Relaxed structures: Fd-3m ScNi2(111) on Pnna SnWO4(010)

4 cells of ScNi2(111) on 3 of SnWO4(010), with [10-1] along [001]; the film is strained by +3.0% and −0.3% in the plane and −0.8% along its normal. The learned potential PET-MAD placed the film on the substrate, for up to three pairs of terminations. DFT then relaxed up to 6 Å on each side of the interface, with the rest of the substrate held and the rest of the film rigid, and the same atoms of each slab alone.

The interface (48 Ni, 96 O, 24 Sc, 24 Sn and 24 W atoms), relaxed in r2SCAN+rVV10:
216
Lattice="4.9797 0 0 0 16.6915 0 0 0 48" pbc="T T F"
Sn 3.763 3.904 6.733
Sn 3.763 9.468 6.733
Sn 3.763 15.032 6.733
O 4.376 2.086 7.582
O 0.465 4.723 7.63
O 4.376 7.65 7.582
O 0.465 10.286 7.63
O 4.376 13.214 7.582
O 0.465 15.85 7.63
O 2.319 0.748 8.714
O 2.748 3.66 8.67
O 2.319 6.312 8.714
O 2.748 9.224 8.67
O 2.319 11.876 8.714
O 2.748 14.788 8.67
W 3.699 1.724 9.246
W 3.699 7.288 9.246
W 3.699 12.851 9.246
W 1.234 4.558 9.289
W 1.234 10.122 9.289
W 1.234 15.685 9.289
O 4.814 0.427 9.824
O 4.814 5.991 9.824
O 4.814 11.555 9.824
O 0.26 3.182 9.856
O 0.26 8.746 9.856
O 0.26 14.31 9.856
O 2.979 2.248 10.917
O 2.979 7.812 10.917
O 2.979 13.376 10.917
O 1.988 5.019 10.98
O 1.988 10.583 10.98
O 1.988 16.147 10.98
Sn 1.387 1.391 12.148
Sn 3.593 4.173 12.148
Sn 1.387 6.955 12.148
Sn 3.593 9.737 12.148
Sn 1.387 12.519 12.148
Sn 3.593 15.3 12.148
O 2.982 0.553 13.364
O 1.998 3.335 13.364
O 2.982 6.117 13.364
O 1.998 8.899 13.364
O 2.982 11.68 13.364
O 1.998 14.462 13.364
O 0.001 2.081 14.507
O 4.978 4.863 14.507
O 0.001 7.645 14.507
O 4.978 10.427 14.507
O 0.001 13.209 14.507
O 4.978 15.991 14.507
W 3.735 0.893 15.064
W 1.245 3.675 15.064
W 3.735 6.457 15.064
W 1.245 9.239 15.064
W 3.735 12.021 15.064
W 1.245 14.803 15.064
O 2.489 2.081 15.622
O 2.491 4.863 15.622
O 2.489 7.645 15.622
O 2.491 10.427 15.622
O 2.489 13.209 15.622
O 2.491 15.991 15.622
O 4.487 0.553 16.765
O 0.492 3.335 16.765
O 4.487 6.117 16.765
O 0.492 8.899 16.765
O 4.487 11.68 16.765
O 0.492 14.462 16.765
Sn 1.103 1.391 17.981
Sn 3.877 4.173 17.981
Sn 1.103 6.955 17.981
Sn 3.877 9.737 17.981
Sn 1.103 12.519 17.981
Sn 3.877 15.3 17.981
O 4.487 2.229 19.198
O 0.492 5.011 19.198
O 4.487 7.793 19.198
O 0.492 10.575 19.198
O 4.487 13.357 19.198
O 0.492 16.139 19.198
O 2.489 0.701 20.34
O 2.491 3.482 20.34
O 2.489 6.264 20.34
O 2.491 9.046 20.34
O 2.489 11.828 20.34
O 2.491 14.61 20.34
W 3.735 1.888 20.898
W 1.245 4.67 20.898
W 3.735 7.452 20.898
W 1.245 10.234 20.898
W 3.735 13.016 20.898
W 1.245 15.798 20.898
O 0.001 0.701 21.455
O 4.978 3.482 21.455
O 0.001 6.264 21.455
O 4.978 9.046 21.455
O 0.001 11.828 21.455
O 4.978 14.61 21.455
O 2.982 2.229 22.598
O 1.998 5.011 22.598
O 2.982 7.793 22.598
O 1.998 10.575 22.598
O 2.982 13.357 22.598
O 1.998 16.139 22.598
Sn 1.387 1.391 23.815
Sn 3.593 4.173 23.815
Sn 1.387 6.955 23.815
Sn 3.593 9.737 23.815
Sn 1.387 12.519 23.815
Sn 3.593 15.3 23.815
O 2.035 3.325 25.013
O 2.934 0.55 25.095
O 2.933 6.103 25.06
O 2.075 8.884 25.132
O 2.061 14.492 25.111
O 2.896 11.698 25.16
O 0.004 2.123 26.187
O 0.065 7.62 26.248
O 0.079 4.908 26.258
O 0.105 10.485 26.273
O 4.974 13.283 26.255
O 0.113 16.084 26.289
W 3.823 0.77 26.707
W 1.287 3.506 26.704
W 3.821 6.313 26.661
W 3.908 11.846 26.731
W 1.298 14.629 26.796
W 1.315 9.067 26.855
O 2.514 2.105 27.448
O 2.569 4.787 27.41
O 2.647 7.663 27.516
O 2.605 15.943 27.488
O 2.524 10.39 27.568
O 2.377 13.176 27.576
O 0.439 3.33 28.452
O 0.408 8.924 28.473
O 4.329 11.826 28.547
O 0.34 14.691 28.509
O 4.483 0.728 28.553
O 4.399 6.108 28.552
Sc 3.704 4.21 29.061
Sc 2.421 11.714 29.154
Sc 3.703 15.702 29.223
Sc 3.838 7.96 29.274
Sn 1.337 1.58 29.514
Sn 1.223 5.821 30.371
Sn 1.015 14.084 30.456
Ni 2.27 3.623 31.463
Ni 3.591 5.686 31.548
Ni 3.479 14.027 31.536
Ni 4.859 3.667 31.601
Ni 2.33 7.754 31.626
Ni 1.045 9.877 31.648
Ni 4.787 11.99 31.616
Ni 2.201 16.1 31.588
Ni 4.85 7.686 31.683
Ni 2.193 11.998 31.66
Ni 4.73 16.05 31.728
Ni 0.972 1.533 31.872
Sc 3.485 1.569 32.597
Sc 3.516 9.897 32.556
Sc 1.01 5.61 33.203
Sc 0.954 13.97 33.253
Ni 3.481 4.261 33.486
Ni 1.068 8.425 33.542
Ni 3.501 12.619 33.539
Ni 1.031 0.028 33.609
Sc 3.513 7.146 33.992
Sc 1.008 11.078 34.007
Sc 3.454 15.479 33.982
Sc 0.988 2.763 34.075
Ni 3.495 2.813 35.439
Ni 2.257 0.744 35.515
Ni 4.732 0.737 35.495
Ni 2.271 4.902 35.485
Ni 4.73 4.907 35.486
Ni 1.02 7.011 35.495
Ni 2.279 9.085 35.507
Ni 4.754 9.093 35.483
Ni 3.504 11.153 35.45
Ni 2.267 13.241 35.499
Ni 4.728 13.242 35.522
Ni 1.004 15.341 35.536
Sc 1.021 2.825 36.982
Sc 3.511 6.998 36.982
Sc 1.021 11.171 36.982
Sc 3.511 15.344 36.982
Ni 3.509 1.416 37.428
Ni 1.02 5.588 37.428
Ni 3.509 9.761 37.428
Ni 1.02 13.934 37.428
Sc 1.023 0.009 37.898
Sc 3.513 4.182 37.898
Sc 1.023 8.355 37.898
Sc 3.513 12.528 37.898
Ni 2.264 2.101 39.35
Ni 4.754 6.274 39.35
Ni 2.264 10.447 39.35
Ni 4.754 14.62 39.35
Ni 3.508 0.015 39.362
Ni 4.756 2.096 39.354
Ni 1.018 4.188 39.362
Ni 2.266 6.269 39.354
Ni 3.508 8.361 39.362
Ni 4.756 10.442 39.354
Ni 1.018 12.534 39.362
Ni 2.266 14.615 39.354
Sc 1.026 0.007 40.834
Sc 3.515 4.18 40.834
Sc 1.026 8.353 40.834
Sc 3.515 12.526 40.834
Ni 1.03 2.767 41.22
Ni 3.52 6.94 41.22
Ni 1.03 11.113 41.22
Ni 3.52 15.286 41.22

The strained slab of Fd-3m ScNi2(111) alone (48 Ni and 24 Sc atoms), relaxed in r2SCAN+rVV10:
72
Lattice="4.9797 0 0 0 16.6915 0 0 0 24" pbc="T T F"
Sc 3.465 1.363 6.564
Sc 0.975 5.536 6.564
Sc 3.465 9.708 6.564
Sc 0.975 13.881 6.564
Ni 0.974 1.382 7.837
Ni 3.464 5.555 7.837
Ni 0.974 9.728 7.837
Ni 3.464 13.901 7.837
Ni 2.2 3.443 7.851
Ni 4.729 3.443 7.851
Ni 2.239 7.615 7.851
Ni 4.69 7.615 7.851
Ni 2.2 11.788 7.851
Ni 4.729 11.788 7.851
Ni 2.239 15.961 7.851
Ni 4.69 15.961 7.851
Sc 3.465 1.37 9.367
Sc 0.975 5.543 9.367
Sc 3.465 9.716 9.367
Sc 0.975 13.888 9.367
Ni 3.465 4.144 9.751
Ni 0.975 8.317 9.751
Ni 3.465 12.49 9.751
Ni 0.975 16.663 9.751
Sc 0.975 2.733 10.249
Sc 3.465 6.906 10.249
Sc 0.975 11.079 10.249
Sc 3.465 15.252 10.249
Ni 2.215 0.645 11.721
Ni 4.715 0.645 11.722
Ni 3.465 2.739 11.72
Ni 2.225 4.818 11.722
Ni 4.705 4.818 11.721
Ni 0.975 6.912 11.72
Ni 2.215 8.991 11.721
Ni 4.715 8.991 11.722
Ni 3.465 11.085 11.72
Ni 2.225 13.164 11.722
Ni 4.705 13.164 11.721
Ni 0.975 15.258 11.72
Sc 0.975 2.737 13.213
Sc 3.465 6.91 13.213
Sc 0.975 11.083 13.213
Sc 3.465 15.256 13.213
Ni 3.463 1.327 13.66
Ni 0.973 5.5 13.66
Ni 3.463 9.673 13.66
Ni 0.973 13.846 13.66
Sc 3.466 4.094 14.129
Sc 0.977 8.267 14.129
Sc 3.466 12.44 14.129
Sc 0.977 16.613 14.129
Ni 2.218 2.013 15.581
Ni 4.709 2.008 15.586
Ni 0.972 4.1 15.593
Ni 2.22 6.181 15.586
Ni 4.708 6.186 15.581
Ni 3.462 8.273 15.593
Ni 2.218 10.359 15.581
Ni 4.709 10.354 15.586
Ni 0.972 12.446 15.593
Ni 2.22 14.527 15.586
Ni 4.708 14.532 15.581
Ni 3.462 16.619 15.593
Sc 3.469 4.092 17.066
Sc 0.979 8.265 17.066
Sc 3.469 12.438 17.066
Sc 0.979 16.61 17.066
Ni 0.984 2.679 17.451
Ni 3.474 6.852 17.451
Ni 0.984 11.025 17.451
Ni 3.474 15.198 17.451

The interface (48 Ni, 96 O, 24 Sc, 24 Sn and 24 W atoms), relaxed in r2SCAN+rVV10:
216
Lattice="4.9797 0 0 0 16.6915 0 0 0 48" pbc="T T F"
Sn 3.763 3.904 6.955
Sn 3.763 9.468 6.955
Sn 3.763 15.032 6.955
O 4.376 2.086 7.804
O 4.376 7.65 7.804
O 4.376 13.214 7.804
O 0.465 4.723 7.852
O 0.465 10.286 7.852
O 0.465 15.85 7.852
O 2.319 0.748 8.937
O 2.748 3.66 8.893
O 2.319 6.312 8.937
O 2.748 9.224 8.893
O 2.319 11.876 8.937
O 2.748 14.788 8.893
W 3.699 1.724 9.469
W 1.234 4.558 9.511
W 3.699 7.288 9.469
W 1.234 10.122 9.511
W 3.699 12.851 9.469
W 1.234 15.685 9.511
O 4.814 0.427 10.047
O 4.814 5.991 10.047
O 4.814 11.555 10.047
O 0.26 3.182 10.078
O 0.26 8.746 10.078
O 0.26 14.31 10.078
O 2.979 2.248 11.139
O 2.979 7.812 11.139
O 2.979 13.376 11.139
O 1.988 5.019 11.202
O 1.988 10.583 11.202
O 1.988 16.147 11.202
Sn 1.387 1.391 12.37
Sn 3.593 4.173 12.37
Sn 1.387 6.955 12.37
Sn 3.593 9.737 12.37
Sn 1.387 12.519 12.37
Sn 3.593 15.3 12.37
O 2.982 0.553 13.586
O 1.998 3.335 13.586
O 2.982 6.117 13.586
O 1.998 8.899 13.586
O 2.982 11.68 13.586
O 1.998 14.462 13.586
O 0.001 2.081 14.729
O 4.978 4.863 14.729
O 0.001 7.645 14.729
O 4.978 10.427 14.729
O 0.001 13.209 14.729
O 4.978 15.991 14.729
W 3.735 0.893 15.287
W 1.245 3.675 15.287
W 3.735 6.457 15.287
W 1.245 9.239 15.287
W 3.735 12.021 15.287
W 1.245 14.803 15.287
O 2.489 2.081 15.844
O 2.491 4.863 15.844
O 2.489 7.645 15.844
O 2.491 10.427 15.844
O 2.489 13.209 15.844
O 2.491 15.991 15.844
O 4.487 0.553 16.987
O 0.492 3.335 16.987
O 4.487 6.117 16.987
O 0.492 8.899 16.987
O 4.487 11.68 16.987
O 0.492 14.462 16.987
Sn 1.103 1.391 18.203
Sn 3.877 4.173 18.203
Sn 1.103 6.955 18.203
Sn 3.877 9.737 18.203
Sn 1.103 12.519 18.203
Sn 3.877 15.3 18.203
O 4.487 2.229 19.42
O 0.492 5.011 19.42
O 4.487 7.793 19.42
O 0.492 10.575 19.42
O 4.487 13.357 19.42
O 0.492 16.139 19.42
O 2.489 0.701 20.563
O 2.491 3.482 20.563
O 2.489 6.264 20.563
O 2.491 9.046 20.563
O 2.489 11.828 20.563
O 2.491 14.61 20.563
W 3.735 1.888 21.12
W 1.245 4.67 21.12
W 3.735 7.452 21.12
W 1.245 10.234 21.12
W 3.735 13.016 21.12
W 1.245 15.798 21.12
O 0.001 0.701 21.678
O 4.978 3.482 21.678
O 0.001 6.264 21.678
O 4.978 9.046 21.678
O 0.001 11.828 21.678
O 4.978 14.61 21.678
O 2.982 2.229 22.821
O 1.998 5.011 22.821
O 2.982 7.793 22.821
O 1.998 10.575 22.821
O 2.982 13.357 22.821
O 1.998 16.139 22.821
Sn 1.387 1.391 24.037
Sn 3.593 4.173 24.037
Sn 1.387 6.955 24.037
Sn 3.593 9.737 24.037
Sn 1.387 12.519 24.037
Sn 3.593 15.3 24.037
O 3.004 0.628 25.172
O 1.976 14.451 25.162
O 3.021 6.192 25.279
O 2.991 11.596 25.276
O 2.076 3.42 25.376
O 2.017 8.873 25.377
O 4.853 13.36 26.347
O 0.133 16.147 26.331
O 4.947 2.202 26.548
O 0.07 4.97 26.651
O 4.862 7.813 26.671
O 0.147 10.487 26.724
W 3.809 0.717 26.835
W 1.274 14.722 26.932
W 3.778 6.306 26.956
W 3.712 12.088 26.963
W 1.271 3.462 27.077
W 1.3 9.11 27.06
O 2.592 15.932 27.355
O 2.359 13.181 27.456
O 2.455 1.978 27.633
O 2.676 10.291 27.619
O 2.522 4.937 27.663
O 2.301 7.452 27.709
O 0.489 14.698 28.603
O 4.307 0.523 28.68
O 4.356 11.955 28.691
O 0.809 3.561 28.913
O 4.388 6.423 28.893
O 0.794 9.032 29.081
Sc 4.054 10.073 29.121
Sn 1.455 6.03 29.161
Sn 2.455 1.109 29.655
Sc 4.769 15.79 30.036
Sc 1.069 3.304 30.896
Sc 3.918 7.088 30.875
Sn 1.717 11.728 31.105
Sc 1.282 8.904 31.172
Ni 1.504 5.985 31.512
Ni 3.631 9.942 31.494
Ni 1.636 14.305 31.492
Ni 3.93 1.829 31.581
Sc 4.198 13.034 31.905
Sc 1.642 0.289 32.176
Sc 3.707 4.433 32.219
Ni 0.266 10.823 33.281
Ni 1.421 4.539 33.429
Ni 0.21 6.62 33.354
Ni 2.743 6.639 33.415
Ni 4.024 8.684 33.377
Ni 0.289 15.019 33.413
Ni 4.041 0.375 33.47
Ni 2.698 2.448 33.524
Ni 0.246 2.469 33.475
Ni 2.803 10.873 33.49
Ni 1.541 12.939 33.463
Ni 2.829 14.98 33.468
Sc 1.5 8.766 34.549
Sc 4.016 12.855 34.883
Sc 1.509 0.382 35.015
Sc 3.996 4.596 35.023
Ni 1.472 3.199 35.409
Ni 3.998 7.33 35.366
Ni 1.47 11.482 35.369
Ni 4.034 15.658 35.397
Sc 3.989 1.758 35.847
Sc 1.504 6.028 35.823
Sc 3.997 10.025 35.812
Sc 1.522 14.242 35.825
Ni 1.503 1.758 37.319
Ni 0.264 3.836 37.316
Ni 2.742 3.836 37.313
Ni 3.993 5.931 37.319
Ni 0.252 8.009 37.313
Ni 2.754 8.009 37.316
Ni 1.503 10.104 37.319
Ni 0.264 12.182 37.316
Ni 2.742 12.182 37.313
Ni 3.993 14.277 37.319
Ni 0.252 16.355 37.313
Ni 2.754 16.355 37.316
Sc 3.993 1.744 38.814
Sc 1.503 5.917 38.814
Sc 3.993 10.09 38.814
Sc 1.503 14.263 38.814
Ni 1.502 0.346 39.226
Ni 3.992 4.519 39.226
Ni 1.502 8.691 39.226
Ni 3.992 12.864 39.226
Sc 1.503 3.107 39.974
Sc 3.993 7.28 39.974
Sc 1.503 11.453 39.974
Sc 3.993 15.626 39.974
Ni 0.231 1.031 41.078
Ni 2.776 1.031 41.075
Ni 3.993 3.093 41.079
Ni 0.287 5.204 41.075
Ni 2.721 5.204 41.078
Ni 1.503 7.266 41.079
Ni 0.231 9.377 41.078
Ni 2.776 9.377 41.075
Ni 3.993 11.438 41.079
Ni 2.721 13.55 41.078
Ni 0.287 13.55 41.075
Ni 1.503 15.611 41.079

The strained slab of Fd-3m ScNi2(111) alone (48 Ni and 24 Sc atoms), relaxed in r2SCAN+rVV10:
72
Lattice="4.9797 0 0 0 16.6915 0 0 0 24" pbc="T T F"
Sc 1.509 3.107 6.936
Sc 3.998 7.28 6.936
Sc 1.509 11.452 6.936
Sc 3.998 15.625 6.936
Ni 3.998 1.676 7.419
Ni 1.508 5.849 7.419
Ni 3.998 10.022 7.419
Ni 1.508 14.195 7.419
Sc 1.508 0.276 8.04
Sc 3.998 4.449 8.04
Sc 1.508 8.622 8.04
Sc 3.998 12.795 8.04
Ni 3.998 0.259 9.348
Ni 1.508 4.432 9.348
Ni 3.998 8.605 9.348
Ni 1.508 12.777 9.348
Ni 0.274 2.358 9.353
Ni 2.743 2.358 9.353
Ni 0.253 6.531 9.353
Ni 2.764 6.531 9.353
Ni 0.274 10.704 9.353
Ni 2.743 10.704 9.353
Ni 0.253 14.877 9.353
Ni 2.764 14.877 9.353
Sc 1.508 0.268 10.914
Sc 3.998 4.44 10.914
Sc 1.508 8.613 10.914
Sc 3.998 12.786 10.914
Ni 1.508 3.042 11.324
Ni 3.998 7.214 11.324
Ni 1.508 11.387 11.324
Ni 3.998 15.56 11.324
Sc 3.998 1.634 11.787
Sc 1.508 5.807 11.787
Sc 3.998 9.979 11.787
Sc 1.508 14.152 11.787
Ni 1.509 1.643 13.268
Ni 0.27 3.72 13.265
Ni 2.748 3.72 13.262
Ni 3.999 5.815 13.268
Ni 0.258 7.893 13.262
Ni 2.76 7.893 13.265
Ni 1.509 9.988 13.268
Ni 0.27 12.066 13.265
Ni 2.748 12.066 13.262
Ni 3.999 14.161 13.268
Ni 0.258 16.239 13.262
Ni 2.76 16.239 13.265
Sc 3.999 1.629 14.763
Sc 1.509 5.801 14.763
Sc 3.999 9.974 14.763
Sc 1.509 14.147 14.763
Ni 1.508 0.23 15.175
Ni 3.998 4.403 15.175
Ni 1.508 8.575 15.175
Ni 3.998 12.748 15.175
Sc 1.51 2.991 15.924
Sc 4 7.164 15.924
Sc 1.51 11.337 15.924
Sc 4 15.51 15.924
Ni 0.237 0.915 17.027
Ni 2.783 0.915 17.024
Ni 3.999 2.977 17.028
Ni 0.293 5.088 17.024
Ni 2.727 5.088 17.027
Ni 1.509 7.15 17.028
Ni 0.237 9.261 17.027
Ni 2.783 9.261 17.024
Ni 3.999 11.322 17.028
Ni 0.293 13.434 17.024
Ni 2.727 13.434 17.027
Ni 1.509 15.495 17.028
